Relaxed structures: Ag2CdO4

In Ag2CdO4, every Cd atom was replaced by Ca, Zn or Hg. Each began in the structure of Ag2CdO4, and the atoms and the lattice relaxed within its symmetry.

Ag2CdO4 (I41/a), relaxed in N12 (VASP):
{"group": "I4_1/a", "origin": 2, "cell": {"a": 5.879, "c": 10.008}, "sites": [["Ag", "8d", 0, 0, 0.5], ["Cd", "4a", 0, 0.25, 0.125], ["O", "16f", 0.1562, 0.0497, 0.3251]]}

Ag2CaO4 (I41/a), relaxed in N12 (VASP):
{"group": "I4_1/a", "origin": 2, "cell": {"a": 5.929, "c": 10.006}, "sites": [["Ag", "8d", 0, 0, 0.5], ["Ca", "4a", 0, 0.25, 0.125], ["O", "16f", 0.1513, 0.0462, 0.3234]]}

Ag2ZnO4 (I41/a), relaxed in r2SCAN (our DFT code):
{"group": "I4_1/a", "origin": 2, "cell": {"a": 5.583, "c": 10.381}, "sites": [["Ag", "8d", 0, 0, 0.5], ["O", "16f", 0.1878, 0.4384, 0.9119], ["Zn", "4a", 0, 0.25, 0.125]]}

Ag2ZnO4 (I41/a), relaxed in N12 (VASP):
{"group": "I4_1/a", "origin": 2, "cell": {"a": 5.585, "c": 10.368}, "sites": [["Ag", "8d", 0, 0, 0.5], ["O", "16f", 0.1889, 0.4399, 0.9114], ["Zn", "4a", 0, 0.25, 0.125]]}

Ag2HgO4 (I41/a), relaxed in N12 (VASP):
{"group": "I4_1/a", "origin": 2, "cell": {"a": 5.959, "c": 10.127}, "sites": [["Ag", "8d", 0, 0, 0.5], ["Hg", "4a", 0, 0.25, 0.125], ["O", "16f", 0.1558, 0.0428, 0.3274]]}

Ag2ZnO4 (I41/a), held on the lattice of Ag2CdO4, relaxed in r2SCAN (our DFT code):
{"group": "I4_1/a", "origin": 2, "cell": {"a": 5.874, "c": 10.032}, "sites": [["Ag", "8d", 0, 0, 0.5], ["O", "16f", 0.1918, 0.0564, 0.3359], ["Zn", "4a", 0, 0.25, 0.125]]}

Ag2ZnO4 (I41/a), held on the lattice of Ag2CdO4, relaxed in PBEsol (our DFT code):
{"group": "I4_1/a", "origin": 2, "cell": {"a": 5.854, "c": 9.992}, "sites": [["Ag", "8d", 0, 0, 0.5], ["O", "16f", 0.1915, 0.0567, 0.3355], ["Zn", "4a", 0, 0.25, 0.125]]}

Ag2ZnO4 (I41/a), held on the lattice of Ag2CdO4, relaxed in N12 (VASP):
{"group": "I4_1/a", "origin": 2, "cell": {"a": 5.879, "c": 10.009}, "sites": [["Ag", "8d", 0, 0, 0.5], ["O", "16f", 0.1946, 0.4452, 0.9129], ["Zn", "4a", 0, 0.25, 0.125]]}
